Relaxed point defects in SnGeO2F4 (P-1)

Each is one defect in a periodic cell, named by the atoms that it adds and removes. Nearby atoms may have rearranged, and its site needn't be the most stable one. Unless it was free, the lattice is the bulk crystal's, which may come from another functional.

One F vacancy (F31Ge8O16Sn8, charge -1), loosely relaxed in r2SCAN:
63
Lattice="1.0482 -5.3736 8.1372 -4.2538 3.5289 8.154 -5.2304 -9.063 -0.0471" pbc="T T T"
Ge -2.361 -1.396 2.018
F -3.292 -6.746 2.419
F -0.677 -2.204 2.464
O -5.815 -7.105 2.892
O -3.134 -2.623 3.024
F -4.809 -4.752 3.514
F -2.23 -0.216 3.537
Sn -4.687 -11.724 4.058
Sn -2.126 -7.229 4.097
Sn -4.744 -2.753 4.07
F -4.706 -9.712 4.448
F -2.043 -5.177 4.529
O -3.782 -7.297 5.068
O -1.068 -2.814 5.155
F -6.17 -7.797 5.615
F -3.533 -3.246 5.708
Ge -4.415 -8.632 6.056
Ge -7.096 -4.125 6.13
Ge -1.845 -4.073 6.097
F -2.842 -9.406 6.327
F -5.423 -5.013 6.466
F -0.162 -4.9 6.489
F -2.861 -0.482 6.491
O -5.288 -9.857 6.976
O -7.894 -5.42 7.02
O -2.616 -5.35 7.024
O -5.413 -0.849 7.008
F -4.304 -7.482 7.612
F -6.843 -3.099 7.657
F -1.674 -2.958 7.65
F -4.302 1.505 7.675
Sn -4.215 -5.49 8.093
Sn -1.624 -0.916 8.112
F -4.109 -12.431 8.552
F -6.767 -7.957 8.601
F -4.103 -3.502 8.603
F -1.394 -7.958 8.718
Sn -6.341 -1.223 8.734
O -3.018 -10.108 9.112
O -5.791 -5.595 9.199
O -0.537 -5.51 9.2
O -3.235 -1.034 9.159
F -5.583 -10.394 9.672
F -8.263 -6.004 9.736
F -2.996 -5.973 9.723
Ge -3.921 -11.254 10.084
Ge -6.587 -6.838 10.15
Ge -4.128 -2.241 10.119
F -4.903 -7.663 10.56
F -2.378 -3.032 10.614
O -7.373 -8.091 11.096
O -4.824 -3.525 11.124
F -6.433 -5.708 11.694
F -3.866 -1.115 11.695
Sn -1.109 -3.573 12.197
F -6.255 -10.645 12.685
F -3.668 -6.113 12.663
O -5.295 -8.292 13.244
O -2.693 -3.768 13.295
F -7.744 -8.691 13.834
F -5.146 -4.073 13.854
Ge -3.502 -5.004 14.259
Sn -3.201 -1.848 16.281

One O vacancy (F32Ge8O15Sn8, charge +2), loosely relaxed in r2SCAN:
63
Lattice="1.0482 -5.3736 8.1372 -4.2538 3.5289 8.154 -5.2304 -9.063 -0.0471" pbc="T T T"
Ge -2.353 -1.399 2.034
F -0.658 -2.222 2.449
F -3.227 -6.764 2.495
O -5.777 -7.189 2.951
O -3.137 -2.656 2.975
F -4.832 -4.814 3.529
F -2.192 -0.251 3.573
Sn -4.684 -11.691 4.044
Sn -4.739 -2.787 4.035
Sn -7.331 -7.318 4.081
Sn -2.389 -7.232 4.246
F -4.585 -9.669 4.538
F -1.907 -5.321 4.483
O -1.071 -2.849 5.107
O -3.986 -7.199 5.27
F -3.51 -3.309 5.658
F -6.267 -7.904 5.782
Ge -4.521 -8.614 6.149
Ge -7.099 -4.164 6.083
Ge -1.832 -4.053 6.127
Ge -4.473 0.344 6.066
F -2.761 -9.285 6.439
F -2.824 -0.519 6.421
F -5.416 -4.976 6.532
F -0.169 -4.855 6.521
O -5.141 -9.987 7.019
O -7.881 -5.422 7.026
O -2.617 -5.351 7.02
O -5.304 -0.865 7.034
F -6.954 -3.011 7.625
F -4.333 1.499 7.579
F -4.289 -7.557 7.738
F -1.775 -2.901 7.651
Sn -6.774 -9.929 7.992
Sn -1.594 -9.912 8.079
Sn -4.194 -5.523 8.113
Sn -4.242 3.507 8.146
F -4.08 -12.434 8.615
F -6.685 -7.923 8.562
F -1.458 -7.928 8.625
F -4.182 -3.448 8.887
O -3.155 -0.771 9.07
O -3.13 -10.059 9.216
O -0.527 -5.529 9.206
O -5.756 -5.529 9.25
F -5.667 -10.502 9.689
F -8.236 -6.015 9.735
F -2.981 -5.934 9.747
F -5.583 -1.652 9.823
Ge -3.815 -2.043 9.979
Ge -3.991 -11.29 10.121
Ge -6.568 -6.829 10.111
F -4.907 -7.648 10.552
F -2.504 -3.105 10.633
O -7.33 -8.031 11.141
F -3.853 -1.243 11.614
F -6.341 -5.533 11.703
F -6.219 -10.682 12.666
F -3.636 -6.138 12.67
O -2.718 -3.756 13.217
O -5.268 -8.291 13.268
F -5.14 -4.111 13.636
F -7.742 -8.717 13.792

One O vacancy (F32Ge8O15Sn8, charge +1, atomic moments summing to 0.8 μB), loosely relaxed in r2SCAN:
63
Lattice="1.0482 -5.3736 8.1372 -4.2538 3.5289 8.154 -5.2304 -9.063 -0.0471" pbc="T T T"
Sn -0.004 -0.014 0.009
Ge -2.37 -1.408 2.044
F -3.368 -6.773 2.374
F -0.689 -2.246 2.452
O -5.855 -7.169 2.91
O -3.148 -2.66 2.999
F -4.856 -4.807 3.525
F -2.22 -0.258 3.583
Sn -4.699 -11.704 4.048
Sn -4.75 -2.795 4.058
Sn -2.131 1.745 4.126
F -4.621 -9.683 4.461
F -2.012 -5.161 4.587
O -3.692 -7.287 5.106
O -1.049 -2.791 5.171
F -6.14 -7.783 5.693
F -3.531 -3.237 5.699
Ge -4.41 -8.576 6.024
Ge -7.116 -4.171 6.091
Ge -1.855 -4.044 6.113
Ge -4.509 0.358 6.119
F -2.729 -9.411 6.415
F -2.791 -0.429 6.429
F -5.429 -4.985 6.531
F -0.182 -4.869 6.532
O -5.129 -9.879 6.948
O -7.894 -5.427 7.038
O -2.626 -5.267 7.116
O -5.238 -0.899 7.131
F -4.242 -7.498 7.623
F -6.956 -3.034 7.64
F -1.75 -2.853 7.649
F -4.294 1.501 7.634
Sn -6.733 -9.894 7.977
Sn -1.601 -9.919 8.075
Sn -4.221 -5.506 8.141
F -4.134 -12.424 8.573
F -6.653 -7.904 8.569
F -1.471 -7.928 8.635
F -4.21 -3.431 8.865
O -3.123 -0.8 9.066
O -3.162 -10.036 9.183
O -0.539 -5.537 9.225
O -5.754 -5.543 9.306
F -5.655 -10.48 9.66
F -8.248 -6.037 9.736
F -3.003 -5.958 9.777
F -5.603 -1.641 9.84
Ge -3.834 -2.043 9.978
Ge -3.97 -11.301 10.116
Ge -6.581 -6.852 10.174
F -4.918 -7.704 10.563
F -2.539 -3.123 10.638
O -7.387 -8.137 11.083
F -3.885 -1.249 11.624
F -6.407 -5.777 11.737
Sn -6.336 -3.692 12.181
F -6.257 -10.673 12.673
F -3.667 -6.151 12.72
O -2.742 -3.765 13.226
O -5.285 -8.296 13.281
F -7.749 -8.721 13.805
F -5.121 -4.189 13.881

One Ge vacancy (F32Ge7O16Sn8, charge -4), loosely relaxed in r2SCAN:
63
Lattice="1.0482 -5.3736 8.1372 -4.2538 3.5289 8.154 -5.2304 -9.063 -0.0471" pbc="T T T"
Ge -4.985 -5.913 2.002
Ge -2.369 -1.382 2.026
F -3.339 -6.738 2.348
F -0.694 -2.168 2.443
O -5.718 -7.14 3.019
O -3.158 -2.628 2.977
F -4.772 -4.746 3.563
F -2.184 -0.283 3.572
F -4.599 -9.873 4.602
F -2.068 -5.175 4.592
O -3.615 -7.436 5.054
O -1.053 -2.827 5.133
F -6.13 -7.806 5.542
F -3.543 -3.227 5.656
Ge -4.46 -8.6 6.071
Ge -7.111 -4.149 6.079
Ge -1.846 -4.069 6.095
Ge -4.497 0.382 6.103
F -2.857 -0.509 6.328
F -5.471 -5.013 6.446
F -0.149 -4.911 6.532
F -2.792 -9.394 6.6
O -5.33 -0.891 6.976
O -5.307 -9.764 7.087
O -7.888 -5.396 7.05
O -2.637 -5.311 7.057
F -4.322 -7.326 7.539
F -6.97 -3.025 7.612
F -1.624 -2.962 7.598
F -4.293 1.502 7.702
Sn -4.226 -5.263 8.186
Sn -1.708 -0.881 8.185
Sn -4.251 3.51 8.153
F -4.32 -3.354 8.292
Sn -6.764 -1.036 8.261
F -4.15 -12.454 8.578
F -1.508 -7.855 8.617
F -6.687 -7.798 8.555
O -3.204 -10.06 9.122
O -0.534 -5.509 9.211
O -3.277 -0.842 9.152
O -5.808 -5.543 9.257
F -2.998 -5.969 9.746
F -5.583 -10.462 9.793
F -8.294 -5.978 9.751
F -5.817 -1.246 9.916
Ge -6.588 -6.836 10.148
F -2.128 -3.362 10.429
F -4.881 -7.693 10.545
O -7.367 -8.13 11.04
O -4.669 -3.764 11.188
F -6.486 -5.874 11.741
F -3.628 -1.256 12.049
Sn -1.18 -3.575 12.082
Sn -3.694 -8.119 12.191
Sn -6.238 -3.729 12.158
Sn -3.718 0.658 12.155
F -3.653 -6.11 12.64
F -6.207 -10.647 12.684
O -5.287 -8.276 13.245
O -2.616 -3.719 13.367
F -7.705 -8.66 13.848
F -5.087 -4.1 14.012

One Sn vacancy (F32Ge8O16Sn7, charge -4), loosely relaxed in r2SCAN:
63
Lattice="1.0482 -5.3736 8.1372 -4.2538 3.5289 8.154 -5.2304 -9.063 -0.0471" pbc="T T T"
Ge -2.333 -1.303 2.042
F -3.267 -6.75 2.415
F -0.66 -2.309 2.454
O -3.158 -2.563 2.954
O -5.706 -7.105 3.053
F -4.801 -4.746 3.531
F -2.096 -0.274 3.849
Sn -2.124 1.756 4.067
F -4.615 -9.71 4.538
F -2.089 -5.211 4.48
O -3.666 -7.344 5.139
O -1.1 -2.796 5.105
F -3.488 -3.249 5.643
F -6.123 -7.757 5.701
Ge -4.466 -8.592 6.071
Ge -7.147 -4.241 6.065
Ge -1.73 -4.124 6.109
Ge -4.484 0.458 6.205
F -0.193 -4.94 6.289
F -5.245 -4.992 6.449
F -2.801 -9.435 6.47
F -2.796 -0.486 6.517
O -7.807 -5.521 6.887
O -5.238 -9.845 7.026
O -5.321 -0.911 6.975
O -2.618 -5.307 7.061
F -4.268 -7.496 7.626
F -1.686 -2.907 7.632
F -6.92 -2.981 7.681
F -4.262 1.394 7.662
Sn -6.831 -9.986 8.096
Sn -4.218 -5.453 8.121
Sn -6.866 -1.003 8.126
F -4.17 -12.3 8.573
F -6.748 -8.001 8.607
F -1.504 -7.925 8.564
F -4.165 -3.411 8.613
O -5.82 -5.602 9.177
O -3.195 -1.061 9.211
O -3.11 -9.997 9.261
O -0.645 -5.374 9.373
F -5.636 -10.424 9.723
F -3.197 -5.922 9.794
F -5.63 -1.467 9.771
Ge -3.946 -11.367 10.03
F -8.245 -5.966 9.954
Ge -6.708 -6.784 10.131
Ge -3.966 -2.312 10.168
F -2.308 -3.148 10.534
F -4.949 -7.663 10.596
O -7.336 -8.114 11.132
O -4.765 -3.563 11.099
F -3.815 -1.197 11.702
F -6.343 -5.698 11.759
Sn -8.957 -8.22 12.175
Sn -3.696 -8.143 12.189
Sn -6.342 -3.69 12.196
F -6.325 -10.653 12.405
F -3.631 -6.167 12.705
O -2.718 -3.809 13.181
O -5.279 -8.352 13.286
F -7.774 -8.597 13.786
F -5.161 -4.156 13.821

One interstitial F atom (F33Ge8O16Sn8, charge +1), loosely relaxed in r2SCAN:
65
Lattice="1.0482 -5.3736 8.1372 -4.2538 3.5289 8.154 -5.2304 -9.063 -0.0471" pbc="T T T"
Ge -4.98 -5.972 2.017
F -0.671 -2.235 2.425
F -3.323 -6.802 2.454
O -5.806 -7.225 2.935
O -3.15 -2.685 2.957
F -2.245 -0.286 3.546
F -4.821 -4.829 3.551
Sn -4.729 -2.802 4.048
Sn 0.448 -2.786 4.032
Sn -2.158 -7.238 4.14
F -4.615 -9.869 4.506
F -2.046 -5.241 4.57
O -3.785 -7.419 5.121
O -1.148 -2.828 5.098
F -6.184 -7.871 5.642
F -3.575 -3.264 5.728
Ge -7.101 -4.211 6.036
Ge -4.507 -8.703 6.068
Ge -1.872 -4.013 6.161
F -2.824 -9.521 6.433
F -5.438 -5.061 6.42
F -0.168 -4.819 6.507
F -2.834 -0.379 6.663
O -7.918 -5.433 6.989
O -2.581 -5.345 7.047
O -5.321 -0.908 7.034
O -5.298 -9.897 7.063
F -4.187 -7.564 7.626
F -6.961 -3.061 7.562
F -4.355 1.498 7.646
F -1.701 -2.848 7.65
Sn -4.201 -5.563 8.037
Sn -6.838 -9.822 8.249
F -6.55 -7.727 8.448
F -4.078 -12.461 8.6
F -1.482 -7.945 8.611
F -4.17 -3.616 8.68
F -3.483 -1.527 8.806
O -3.16 -10.084 9.2
O -0.541 -5.542 9.207
O -5.761 -5.443 9.167
F -8.248 -6.071 9.703
F -3.011 -5.985 9.717
F -5.612 -10.513 9.755
F -5.689 -1.634 9.756
O -2.645 -0.019 9.977
Ge -1.35 -6.79 10.136
Ge -6.522 -6.716 10.055
Ge -4.124 -2.532 10.196
F -4.922 -7.608 10.544
F -2.383 -3.053 10.545
O -7.33 -8.159 10.949
O -4.812 -3.74 11.229
F -3.929 -1.272 11.619
F -6.519 -5.797 11.67
Sn -1.105 -3.658 12.205
F -6.265 -10.705 12.623
F -3.599 -6.173 12.719
O -5.316 -8.328 13.191
O -2.71 -3.777 13.263
F -7.761 -8.758 13.657
F -5.177 -4.194 13.889
Ge -3.477 -5.015 14.251
Sn -5.865 -6.424 16.231
Sn -3.225 -1.859 16.261

One interstitial F atom (F33Ge8O16Sn8, charge -1), loosely relaxed in r2SCAN:
65
Lattice="1.0482 -5.3736 8.1372 -4.2538 3.5289 8.154 -5.2304 -9.063 -0.0471" pbc="T T T"
Ge -2.349 -1.362 2.038
F -3.306 -6.757 2.39
F -0.649 -2.043 2.444
O -5.796 -7.147 2.888
O -3.085 -2.631 3.019
F -4.728 -4.767 3.501
F -2.207 -0.208 3.54
Sn -2.075 -7.164 4.035
Sn -4.713 -2.766 4.048
Sn 0.502 -2.667 4.073
F -4.584 -9.728 4.526
F -2.114 -5.163 4.604
F -6.795 -5.423 4.763
O -3.683 -7.308 5.08
O -1.039 -2.746 5.236
F -6.162 -7.85 5.531
F -3.514 -3.2 5.71
Ge -4.499 -8.536 6.033
Ge -7.05 -4.169 6.095
Ge -1.841 -4.034 6.126
F -2.79 -9.349 6.492
F -0.153 -4.897 6.471
F -2.817 -0.463 6.507
F -5.358 -4.844 6.622
O -5.218 -9.795 7.034
O -5.297 -0.866 6.982
O -7.87 -5.403 7.052
O -2.594 -5.286 7.098
F -4.35 -7.378 7.567
F -7.016 -2.994 7.581
F -4.316 1.505 7.649
F -1.648 -2.916 7.673
Sn -6.819 -9.952 8.077
Sn -6.853 -0.996 8.115
Sn -4.177 -5.389 8.191
F -4.114 -12.416 8.545
F -6.771 -7.936 8.61
F -1.456 -7.903 8.641
F -4.182 -3.412 8.64
O -3.176 -10.028 9.14
O -0.567 -5.506 9.149
O -3.181 -1.07 9.184
O -5.779 -5.565 9.251
F -5.693 -1.625 9.61
F -5.627 -10.452 9.716
F -8.254 -5.96 9.737
F -3.029 -6.072 9.763
Ge -3.926 -11.28 10.104
Ge -6.588 -6.812 10.169
F -2.329 -3.639 10.227
Ge -3.784 -2.3 10.28
F -4.919 -7.688 10.57
O -7.389 -8.058 11.103
O -4.679 -3.496 11.208
F -4.434 -0.866 11.46
F -2.402 -1.835 11.582
F -6.397 -5.668 11.716
Sn -1.195 -3.498 12.045
F -3.606 -6.111 12.645
O -5.263 -8.27 13.252
O -2.632 -3.742 13.309
F -7.715 -8.824 13.708
F -5.125 -4.129 13.827
Ge -3.439 -4.988 14.213
Sn -3.202 -1.845 16.273

One interstitial F atom (F33Ge8O16Sn8, charge +2, atomic moments summing to 0.9 μB), loosely relaxed in r2SCAN:
65
Lattice="1.0482 -5.3736 8.1372 -4.2538 3.5289 8.154 -5.2304 -9.063 -0.0471" pbc="T T T"
Ge -4.988 -6.004 1.95
F -3.305 -6.771 2.389
F -0.715 -2.274 2.446
O -5.798 -7.254 2.884
O -3.218 -2.704 2.919
F -4.904 -4.824 3.456
F -2.242 -0.347 3.54
Sn -2.122 1.649 4.048
Sn -2.148 -7.226 4.069
Sn 0.319 -2.689 4.16
F -4.625 -9.773 4.424
F -2.047 -5.196 4.52
O -3.766 -7.325 5.075
O -1.28 -2.747 5.198
F -6.174 -7.926 5.65
F -3.656 -3.336 5.686
Ge -4.449 -8.616 6.027
Ge -7.133 -4.239 6.049
Ge -1.957 -4.1 6.085
F -2.754 -9.401 6.386
F -5.446 -4.995 6.452
F -0.233 -4.836 6.452
F -2.838 -0.512 6.572
O -5.13 -9.965 6.915
O -7.952 -5.454 7.006
O -2.628 -5.394 7.037
O -5.287 -0.932 7.04
F -6.97 -3.059 7.534
F -4.366 -7.507 7.591
F -4.367 1.462 7.613
F -1.798 -2.945 7.67
Sn -6.737 -10.03 7.952
Sn -4.23 -5.48 8.068
Sn 0.97 -5.423 8.069
F -4.09 -12.494 8.546
F -1.519 -7.941 8.576
F -6.778 -8.078 8.651
F -4.11 -3.412 8.663
O -3.182 -10.102 9.136
O -5.877 -5.477 9.05
O -0.576 -5.561 9.196
F -3.141 -1.115 9.21
F -5.664 -10.628 9.554
F -8.294 -6.139 9.696
F -3.053 -5.956 9.716
F -5.587 -1.525 9.699
Ge -6.575 -6.72 10.027
Ge -1.389 -6.819 10.11
Ge -4.062 -2.416 10.224
F -4.979 -7.531 10.506
F -2.364 -3.033 10.59
O -7.49 -8.036 11.07
O -6.76 -9.177 11.196
O -4.798 -3.664 11.175
F -6.516 -5.73 11.604
F -3.912 -1.131 11.605
Sn -3.749 -8.196 12.151
F -3.669 -6.195 12.68
F -6.127 -10.852 12.75
O -5.407 -8.363 13.13
O -2.678 -3.832 13.247
F -7.826 -8.775 13.687
F -5.167 -4.184 13.834
Ge -3.507 -5.038 14.206
Sn -5.864 -6.425 16.2

One interstitial O atom (F32Ge8O17Sn8, charge -2), loosely relaxed in r2SCAN:
65
Lattice="1.0482 -5.3736 8.1372 -4.2538 3.5289 8.154 -5.2304 -9.063 -0.0471" pbc="T T T"
F -3.295 -6.704 2.398
F -0.646 -2.118 2.441
O -5.761 -7.079 2.904
O -3.109 -2.512 3.078
F -4.77 -4.714 3.576
F -1.7 -0.32 3.709
Sn -4.734 -11.639 3.998
Sn -2.061 -7.123 4.037
F -2.038 -5.084 4.546
F -4.479 -9.679 4.552
O -3.66 -7.263 5.091
O -1.044 -2.708 5.195
F -6.183 -7.722 5.457
F -3.528 -3.139 5.718
Ge -4.577 -8.468 6.007
Ge -1.837 -3.97 6.103
F -5.42 -4.848 6.527
F -0.158 -4.833 6.503
F -2.812 -0.401 6.488
F -2.841 -9.216 6.613
O -5.326 -9.733 6.994
O -2.63 -5.224 7.023
O -5.3 -0.83 6.959
O -7.87 -5.321 7.102
F -4.64 -7.274 7.43
F -6.979 -2.925 7.574
F -4.263 1.589 7.623
F -1.655 -2.864 7.664
Sn -4.182 -14.37 8.106
Sn -4.2 -5.384 8.134
Sn -6.82 -0.932 8.136
Sn -6.869 -9.907 8.154
F -4.125 -12.326 8.542
F -6.798 -7.852 8.633
F -4.11 -3.405 8.627
F -1.137 -7.97 8.752
F -3.037 -6.692 9.137
O -3.366 -0.876 9.067
O -3.082 -9.964 9.233
O -0.564 -5.44 9.179
O -5.76 -5.484 9.271
F -5.495 -10.197 9.689
F -5.647 -1.532 9.728
F -8.256 -5.899 9.771
Ge -3.928 -11.207 10.128
Ge -6.577 -6.75 10.173
Ge -1.393 -6.583 10.239
Ge -3.843 -2.211 10.188
O -2.16 -2.614 10.495
F -4.916 -7.597 10.593
F -2.522 -5.111 10.683
O -7.367 -8.004 11.109
O -4.708 -3.436 11.162
F -6.379 -5.632 11.727
F -3.92 -1.006 11.717
Sn -1.264 -3.665 11.88
Sn -3.694 -8.083 12.213
F -6.188 -10.663 12.736
F -3.651 -6.081 12.69
O -5.307 -8.229 13.238
O -2.632 -3.708 13.27
F -7.756 -8.683 13.768
F -5.122 -4.066 13.846
Ge -6.076 -9.512 14.17
Ge -3.42 -4.93 14.226

One interstitial O atom (F32Ge8O17Sn8, charge -1, atomic moments summing to 0.9 μB), loosely relaxed in r2SCAN:
65
Lattice="1.0482 -5.3736 8.1372 -4.2538 3.5289 8.154 -5.2304 -9.063 -0.0471" pbc="T T T"
F -3.293 -6.678 2.393
F -0.669 -2.15 2.401
O -5.755 -7.072 2.923
O -3.118 -2.459 3.089
F -4.783 -4.695 3.556
F -1.633 -0.34 3.748
Sn -4.741 -11.657 3.967
Sn -2.077 -7.145 4.036
F -4.464 -9.693 4.536
F -2.025 -5.113 4.527
O -3.673 -7.262 5.085
O -1.05 -2.733 5.161
F -6.15 -7.723 5.551
F -3.54 -3.157 5.693
Ge -4.512 -8.507 6.01
Ge -1.849 -3.985 6.078
F -2.787 -9.261 6.533
F -5.445 -4.884 6.47
F -0.175 -4.831 6.508
F -2.804 -0.385 6.506
O -5.254 -9.784 6.976
O -2.644 -5.227 7.013
O -7.889 -5.311 7.073
O -5.244 -0.808 7.05
F -4.503 -7.354 7.483
F -6.979 -2.91 7.572
F -1.687 -2.853 7.634
F -4.284 1.601 7.644
Sn -4.191 -14.358 8.101
Sn -6.826 -9.904 8.085
Sn -1.543 -9.806 8.101
Sn -4.241 -5.39 8.077
F -4.123 -12.321 8.559
F -6.78 -7.881 8.593
F -4.154 -3.382 8.616
F -1.265 -7.913 8.71
O -3.119 -9.946 9.21
O -5.796 -5.499 9.216
O -0.566 -5.403 9.199
O -3.208 -0.922 9.198
F -3.065 -6.483 9.292
F -5.571 -10.29 9.706
F -5.648 -1.466 9.737
F -8.27 -5.916 9.754
Ge -3.921 -11.201 10.129
Ge -6.587 -6.761 10.146
Ge -3.966 -2.23 10.159
Ge -1.364 -6.544 10.267
O -2.221 -2.775 10.436
F -4.932 -7.613 10.572
F -2.427 -4.932 10.822
O -7.375 -8.016 11.083
O -4.731 -3.478 11.141
F -6.38 -5.637 11.694
F -3.874 -1.066 11.702
Sn -1.152 -3.674 12.043
Sn -3.71 -8.062 12.2
F -6.221 -10.658 12.689
F -3.66 -6.06 12.723
O -5.317 -8.216 13.235
O -2.626 -3.68 13.303
F -7.771 -8.683 13.748
F -5.121 -4.08 13.84
Ge -6.099 -9.489 14.16
Ge -3.436 -4.912 14.245

One interstitial Ge atom (F32Ge9O16Sn8, charge +4), loosely relaxed in r2SCAN:
65
Lattice="1.0482 -5.3736 8.1372 -4.2538 3.5289 8.154 -5.2304 -9.063 -0.0471" pbc="T T T"
Ge -2.365 -1.396 2.032
Ge -4.808 -6.004 2.062
F -3.196 -6.806 2.393
F -0.655 -2.252 2.554
O -5.832 -7.134 2.903
O -3.165 -2.678 2.933
F -4.792 -4.833 3.553
F -2.172 -0.353 3.645
Sn -4.701 -2.793 4.091
Sn -2.066 1.6 4.139
Sn -4.836 -11.543 4.254
F -4.622 -9.576 4.389
F -1.896 -5.217 4.537
O -3.686 -7.266 5.094
O -1.229 -2.73 5.278
F -3.577 -3.368 5.724
F -6.126 -7.764 5.75
Ge -4.402 -8.547 6.046
Ge -1.869 -4.143 6.108
Ge -7.049 -4.021 6.268
F -2.737 -9.394 6.363
F -2.866 -0.533 6.424
F -5.441 -4.983 6.508
F -0.151 -4.817 6.511
O -5.138 -9.927 6.874
O -7.935 -5.378 6.891
O -2.558 -5.412 7.084
O -5.286 -0.844 7.132
F -4.277 1.502 7.628
F -4.255 -7.587 7.653
F -6.884 -2.961 7.742
F -1.736 -2.953 7.766
Sn -1.577 -0.964 7.853
Sn -1.672 -9.776 8.075
Sn -4.176 -5.578 8.085
Sn -4.243 3.506 8.129
F -4.212 -3.412 8.424
F -4.004 -12.468 8.646
F -6.792 -8.109 8.634
F -1.518 -7.817 8.58
O -5.794 -5.618 9.122
O -3.243 -10.051 9.175
O -0.467 -5.519 9.286
O -3.079 -1.111 9.37
F -8.214 -6.164 9.715
F -5.815 -10.201 9.776
F -2.985 -5.886 9.781
F -5.701 -1.404 9.757
Ge -4.247 -2.441 9.902
Ge -6.545 -6.845 10.116
F -4.97 -7.719 10.576
F -2.263 -2.884 10.711
Ge -7.284 -9.982 10.858
O -7.416 -8.208 11.14
O -4.717 -3.579 11.098
F -6.439 -5.768 11.65
F -3.66 -1.044 11.832
Sn -6.299 -3.72 12.237
F -6.397 -10.578 12.314
F -3.686 -6.147 12.718
O -5.329 -8.344 13.196
O -2.664 -3.772 13.261
F -7.753 -8.539 13.85
F -5.128 -4.129 13.855
Ge -3.501 -4.99 14.231

One interstitial Ge atom (F32Ge9O16Sn8, charge +2), loosely relaxed in r2SCAN:
65
Lattice="1.0482 -5.3736 8.1372 -4.2538 3.5289 8.154 -5.2304 -9.063 -0.0471" pbc="T T T"
Ge -4.894 -6.027 1.923
F -3.222 -6.754 2.377
F -0.703 -2.216 2.425
O -5.714 -7.218 2.925
O -3.168 -2.709 2.9
F -4.897 -4.787 3.438
F -2.185 -0.392 3.591
Sn -4.702 -2.784 4.048
Sn -2.065 1.591 4.044
Sn -2.05 -7.126 4.064
Sn 0.361 -2.519 4.17
F -4.661 -9.599 4.467
F -2.003 -5.096 4.52
O -3.659 -7.248 5.115
O -1.228 -2.692 5.209
F -6.126 -7.771 5.685
F -3.627 -3.265 5.712
Ge -4.409 -8.51 6.067
Ge -1.89 -4.054 6.107
Ge -7.11 -4.202 6.181
F -2.749 -9.373 6.44
F -2.832 -0.51 6.434
F -5.424 -4.939 6.505
F -0.185 -4.831 6.456
O -5.177 -9.832 6.942
O -2.617 -5.345 7.033
O -5.27 -0.916 6.991
O -7.909 -5.442 7.098
F -6.864 -2.996 7.544
F -4.304 -7.437 7.64
F -4.331 1.477 7.622
F -1.732 -2.955 7.653
Sn -1.584 -0.928 7.97
Sn -4.187 -5.423 8.13
Sn 0.967 -5.41 8.09
F -3.994 -12.488 8.531
F -1.491 -7.859 8.549
F -4.081 -3.377 8.634
F -6.746 -7.953 8.698
O -3.1 -10.084 9.158
O -0.586 -5.495 9.218
O -5.806 -5.441 9.164
O -2.967 -0.996 9.345
F -5.513 -10.696 9.418
F -8.317 -5.922 9.732
F -5.537 -1.406 9.708
F -3.038 -5.959 9.776
Ge -1.349 -6.797 10.117
Ge -6.658 -6.629 10.095
Ge -3.918 -2.271 10.142
F -5.037 -7.651 10.582
F -2.236 -3.106 10.621
Ge -6.491 -9.451 11.198
O -7.499 -7.832 11.164
O -4.686 -3.434 11.189
F -6.407 -5.6 11.66
F -3.659 -0.985 11.749
F -3.701 -6.174 12.64
F -6.219 -10.895 12.853
O -5.422 -8.534 12.991
O -2.642 -3.825 13.229
F -7.76 -8.715 13.753
F -5.12 -4.133 13.845
Ge -3.476 -5.006 14.193
Sn -5.794 -6.339 16.239

One interstitial Ge atom (F32Ge9O16Sn8, charge +3, atomic moments summing to 0.8 μB), loosely relaxed in r2SCAN:
65
Lattice="1.0482 -5.3736 8.1372 -4.2538 3.5289 8.154 -5.2304 -9.063 -0.0471" pbc="T T T"
Ge -2.361 -1.404 2.031
Ge -4.831 -5.989 2.058
F -3.214 -6.789 2.392
F -0.66 -2.256 2.536
O -5.796 -7.136 2.948
O -3.161 -2.677 2.937
F -4.774 -4.818 3.558
F -2.168 -0.356 3.641
Sn -4.695 -2.783 4.087
Sn -2.074 1.597 4.14
Sn -4.836 -11.546 4.257
F -4.64 -9.558 4.357
F -1.904 -5.209 4.535
O -3.689 -7.255 5.097
O -1.23 -2.737 5.269
F -3.58 -3.362 5.723
F -6.132 -7.762 5.759
Ge -4.403 -8.544 6.034
Ge -1.867 -4.142 6.117
F -2.721 -9.386 6.345
Ge -7.061 -4.028 6.259
F -2.882 -0.545 6.366
F -5.451 -5 6.497
F -0.153 -4.838 6.513
O -5.113 -9.948 6.83
O -7.928 -5.385 6.911
O -2.578 -5.429 7.059
O -5.289 -0.844 7.125
F -4.253 -7.586 7.648
F -4.273 1.496 7.636
F -6.891 -2.971 7.736
F -1.729 -3.007 7.747
Sn -1.568 -0.969 7.82
Sn -1.675 -9.788 8.065
Sn -4.182 -5.573 8.087
Sn -4.244 3.502 8.135
F -4.234 -3.416 8.411
F -4.039 -12.467 8.644
F -1.523 -7.825 8.58
F -6.762 -8.065 8.654
O -5.776 -5.589 9.144
O -3.254 -10.05 9.157
O -0.475 -5.523 9.279
O -3.071 -1.133 9.379
F -8.215 -6.131 9.723
F -5.743 -1.404 9.748
F -5.774 -10.222 9.829
F -2.977 -5.886 9.773
Ge -4.273 -2.438 9.903
Ge -6.536 -6.838 10.106
F -4.951 -7.705 10.59
F -2.217 -2.911 10.727
Ge -7.275 -9.985 10.867
O -7.412 -8.193 11.143
O -4.732 -3.589 11.099
F -6.449 -5.768 11.66
F -3.641 -1.036 11.884
Sn -6.31 -3.711 12.232
F -6.394 -10.575 12.359
F -3.708 -6.138 12.699
O -5.313 -8.335 13.216
O -2.671 -3.769 13.264
F -7.738 -8.536 13.876
F -5.129 -4.122 13.858
Ge -3.5 -4.992 14.225
